Relaxed crystal structures

Li3Fe2O5 (Cc), relaxed in r2SCAN+U:
{"group": "Cc", "cell": {"a": 8.837, "b": 5.851, "c": 7.924, "beta": 99.05}, "sites": [["Fe", "4a", 0.8, 0.8309, 0.6], ["Fe", "4a", 0.6044, 0.8304, 0.2048], ["Li", "4a", 0.0017, 0.8237, 0.007], ["Li", "4a", 0.4102, 0.8307, 0.8044], ["Li", "4a", 0.1908, 0.8439, 0.408], ["O", "4a", 0.7838, 0.8368, 0.109], ["O", "4a", 0.6121, 0.8458, 0.7077], ["O", "4a", 0.4208, 0.833, 0.2896], ["O", "4a", 0.2047, 0.8214, 0.9011], ["O", "4a", 0.0034, 0.8403, 0.5217]]}

Fe2GeO5 (P-1), relaxed in r2SCAN+U:
{"group": "P-1", "cell": {"a": 5.067, "b": 5.137, "c": 7.586, "alpha": 82.71, "beta": 94.54, "gamma": 98.19}, "sites": [["Fe", "2i", 0.5186, 0.2691, 0.8938], ["Fe", "2i", 0.7395, 0.3833, 0.534], ["Ge", "2i", 0.056, 0.1652, 0.1931], ["O", "2i", 0.2578, 0.3887, 0.0472], ["O", "2i", 0.7342, 0.0732, 0.0969], ["O", "2i", 0.2248, 0.8915, 0.2662], ["O", "2i", 0.0191, 0.3155, 0.386], ["O", "2i", 0.5615, 0.566, 0.3372]]}

Li5Fe4O9 (P1), relaxed in r2SCAN+U:
{"group": "P1", "cell": {"a": 7.042, "b": 7.133, "c": 4.311, "alpha": 89.88, "beta": 72.63, "gamma": 72.49}, "sites": [["Fe", "1a", 0, 0, 0], ["Fe", "1a", 0.2175, 0.3399, 0.8933], ["Fe", "1a", 0.4472, 0.6701, 0.7716], ["Fe", "1a", 0.6643, 0.0007, 0.6763], ["Li", "1a", 0.8756, 0.3435, 0.5655], ["Li", "1a", 0.1064, 0.6693, 0.4527], ["Li", "1a", 0.333, 0.0026, 0.337], ["Li", "1a", 0.5618, 0.3406, 0.229], ["Li", "1a", 0.7754, 0.6644, 0.1287], ["O", "1a", 0.1076, 0.1772, 0.1678], ["O", "1a", 0.3226, 0.5032, 0.0618], ["O", "1a", 0.5536, 0.8365, 0.9648], ["O", "1a", 0.7796, 0.1558, 0.8658], ["O", "1a", 0.0121, 0.4937, 0.7808], ["O", "1a", 0.2186, 0.8384, 0.6542], ["O", "1a", 0.4389, 0.1734, 0.5646], ["O", "1a", 0.6547, 0.512, 0.4354], ["O", "1a", 0.8831, 0.8522, 0.3167]]}
